Relaxed structures: F-43m BeTe(110) on Ibam SiS2(110)

4 cells of BeTe(110) on 3 of SiS2(110), with [1-11] along [1-13]; the film is strained by +3.8% and −2.5% in the plane and +0.5% along its normal. The learned potential PET-MAD placed the film on the substrate, for up to three pairs of terminations. DFT then relaxed up to 6 Å on each side of the interface, with the rest of the substrate held and the rest of the film rigid, and the same atoms of each slab alone.

The interface (40 Be, 48 S, 24 Si and 40 Te atoms), relaxed in r2SCAN+rVV10:
152
Lattice="-8.2868 -5.5059 0 8.2868 -5.5059 0 0 0 51.84" pbc="T T F"
S -0.003 -8.382 6.7
S -2.765 -2.876 6.7
S 2.76 -2.876 6.7
S -2.766 -6.486 7.932
S 2.758 -6.486 7.932
S -0.004 -0.981 7.932
Si -4.148 -8.07 8.296
Si -1.383 -8.069 8.295
Si 1.377 -8.07 8.296
Si 4.142 -8.069 8.295
Si -1.386 -2.564 8.296
Si 1.38 -2.564 8.295
S -5.526 -4.154 8.634
S -0.002 -4.154 8.634
S 5.523 -4.154 8.634
S -0.003 -7.75 9.888
S -2.766 -2.244 9.888
S 2.759 -2.244 9.888
S -2.762 -5.739 11.573
S 2.762 -5.739 11.573
S 0 -0.233 11.573
S -5.524 -3.794 12.716
S 0 -3.793 12.716
S 5.524 -3.793 12.716
Si -6.906 -5.358 13.151
Si -4.143 -5.358 13.151
Si -1.381 -5.358 13.151
Si 1.381 -5.358 13.151
Si 4.143 -5.358 13.151
Si 6.906 -5.358 13.151
S -5.524 -6.922 13.586
S 0 -6.922 13.586
S 5.524 -6.922 13.586
S 0 -10.482 14.729
S -2.762 -4.976 14.729
S 2.762 -4.976 14.729
S -2.762 -8.566 16.383
S 2.762 -8.566 16.383
S 0 -3.06 16.383
S -5.524 -6.621 17.526
S 0 -6.621 17.526
S 5.524 -6.621 17.526
Si -4.143 -8.185 17.961
Si -1.381 -8.185 17.961
Si 1.381 -8.185 17.961
Si 4.143 -8.185 17.961
Si -1.381 -2.679 17.961
Si 1.381 -2.679 17.961
S 0 -9.749 18.396
S -2.762 -4.243 18.396
S 2.762 -4.243 18.396
S -2.763 -7.806 19.541
S 2.762 -7.802 19.537
S 0.001 -2.3 19.54
S -0.034 -5.866 21.228
S 5.57 -5.873 21.221
S -5.505 -5.837 21.225
S 2.776 -4.021 22.5
S -0.014 -9.502 22.585
S -2.732 -3.99 22.613
Si -6.894 -5.584 22.828
Si -4.136 -5.582 22.846
Si 1.396 -5.622 22.788
Si 4.149 -5.628 22.79
Si -1.366 -5.61 22.878
Si 6.912 -5.617 22.861
S 2.77 -7.226 23.05
S -2.77 -7.182 23.198
S 0.031 -1.684 23.169
S 0.071 -5.394 24.439
S 5.486 -5.407 24.435
S -5.526 -5.307 24.425
Te 2.861 -2.766 26.825
Te -1.281 -8.211 26.853
Te 2.861 -8.138 26.898
Te -1.289 -2.692 26.86
Be 0.774 -3.808 27.423
Be 4.944 -3.818 27.418
Be 0.799 -9.254 27.461
Be -3.364 -3.744 27.464
Be -5.426 -6.951 28.906
Be -1.283 -6.928 28.937
Be -1.285 -1.416 28.943
Be 2.86 -6.899 28.979
Te -7.489 -5.57 28.984
Te -3.363 -5.571 28.982
Te 0.777 -5.561 29.016
Te 4.939 -5.561 29.021
Be 0.792 -9.665 31.001
Te -1.281 -8.3 30.981
Te 2.86 -8.303 30.991
Be -3.358 -4.16 31
Be 0.784 -4.147 31.011
Be 4.934 -4.145 31.013
Te -1.287 -2.794 30.982
Te 2.859 -2.792 30.974
Be -5.428 -6.914 32.99
Be -1.285 -6.914 32.99
Be 2.859 -6.914 32.99
Te -7.499 -5.555 32.989
Te -3.355 -5.555 32.989
Te 0.788 -5.555 32.989
Te 4.931 -5.555 32.989
Be -1.284 -1.408 32.99
Be 0.787 -9.667 34.995
Te -1.284 -8.308 34.994
Te 2.86 -8.308 34.994
Be -3.356 -4.161 34.995
Be 0.787 -4.161 34.995
Be 4.931 -4.161 34.995
Te -1.284 -2.802 34.994
Te 2.86 -2.802 34.994
Be -5.428 -6.914 37.001
Be -1.285 -6.914 37.001
Be 2.859 -6.914 37.001
Te -7.499 -5.555 36.999
Te -3.355 -5.555 36.999
Te 0.788 -5.555 36.999
Te 4.931 -5.555 36.999
Be -1.284 -1.408 37.001
Be 0.787 -9.667 39.006
Te -1.284 -8.308 39.004
Te 2.86 -8.308 39.004
Be -3.356 -4.161 39.006
Be 0.787 -4.161 39.006
Be 4.931 -4.161 39.006
Te -1.284 -2.802 39.004
Te 2.86 -2.802 39.004
Be -5.426 -6.899 40.982
Be -1.283 -6.899 40.982
Be 2.86 -6.899 40.982
Te -7.497 -5.545 41.009
Te -3.354 -5.545 41.009
Te 0.79 -5.545 41.009
Te 4.933 -5.545 41.009
Be -1.283 -1.393 40.982
Te -1.281 -8.304 42.984
Te 2.862 -8.304 42.984
Te -1.282 -2.799 42.984
Te 2.862 -2.799 42.984
Be 0.79 -9.673 43.061
Be -3.354 -4.167 43.061
Be 0.79 -4.167 43.061
Be 4.933 -4.167 43.061
Be -5.426 -6.495 44.529
Be -1.283 -6.495 44.529
Be 2.86 -6.495 44.529
Be -1.283 -0.99 44.529
Te -7.496 -5.436 45.149
Te -3.353 -5.436 45.149
Te 0.79 -5.436 45.149
Te 4.934 -5.436 45.149

The strained slab of F-43m BeTe(110) alone (40 Be and 40 Te atoms), relaxed in r2SCAN+rVV10:
80
Lattice="-8.2868 -5.5059 0 8.2868 -5.5059 0 0 0 32" pbc="T T F"
Te -1.281 -8.202 6.85
Te 2.863 -8.204 6.849
Te -1.283 -2.696 6.847
Te 2.862 -2.696 6.848
Be 0.789 -9.264 7.472
Be -3.354 -3.759 7.47
Be 0.787 -3.756 7.469
Be 4.932 -3.758 7.47
Be -5.426 -6.933 8.937
Be -1.284 -6.933 8.936
Be 2.861 -6.933 8.936
Be -1.282 -1.428 8.936
Te -7.497 -5.564 9.017
Te -3.355 -5.566 9.014
Te 0.788 -5.564 9.012
Te 4.933 -5.565 9.014
Be 0.787 -9.666 11.017
Te -1.284 -8.312 10.987
Te 2.86 -8.31 10.988
Be -3.356 -4.162 11.016
Be 0.786 -4.163 11.016
Be 4.93 -4.162 11.016
Te -1.283 -2.806 10.988
Te 2.86 -2.806 10.988
Be -5.429 -6.929 12.994
Be -1.286 -6.929 12.994
Be 2.857 -6.929 12.994
Te -7.5 -5.569 12.993
Te -3.357 -5.569 12.993
Te 0.787 -5.569 12.993
Te 4.93 -5.569 12.993
Be -1.286 -1.423 12.994
Be 0.786 -9.681 14.999
Te -1.285 -8.322 14.998
Te 2.858 -8.322 14.998
Be -3.358 -4.176 14.999
Be 0.786 -4.176 14.999
Be 4.929 -4.176 14.999
Te -1.285 -2.817 14.998
Te 2.858 -2.817 14.998
Be -5.429 -6.929 17.004
Be -1.286 -6.929 17.004
Be 2.857 -6.929 17.004
Te -7.5 -5.569 17.003
Te -3.357 -5.569 17.003
Te 0.787 -5.569 17.003
Te 4.93 -5.569 17.003
Be -1.286 -1.423 17.004
Be 0.786 -9.681 19.009
Te -1.285 -8.322 19.008
Te 2.858 -8.322 19.008
Be -3.358 -4.176 19.009
Be 0.786 -4.176 19.009
Be 4.929 -4.176 19.009
Te -1.285 -2.817 19.008
Te 2.858 -2.817 19.008
Be -5.428 -6.913 20.985
Be -1.284 -6.913 20.985
Be 2.859 -6.913 20.985
Te -7.498 -5.559 21.012
Te -3.355 -5.559 21.012
Te 0.788 -5.559 21.012
Te 4.932 -5.559 21.012
Be -1.284 -1.407 20.985
Te -1.283 -8.319 22.988
Te 2.861 -8.319 22.988
Te -1.283 -2.813 22.988
Te 2.861 -2.813 22.988
Be 0.788 -9.688 23.065
Be -3.355 -4.182 23.065
Be 0.788 -4.182 23.065
Be 4.932 -4.182 23.065
Be -5.428 -6.51 24.532
Be -1.284 -6.51 24.532
Be 2.859 -6.51 24.532
Be -1.284 -1.004 24.532
Te -7.498 -5.45 25.153
Te -3.354 -5.45 25.153
Te 0.789 -5.45 25.153
Te 4.932 -5.45 25.153
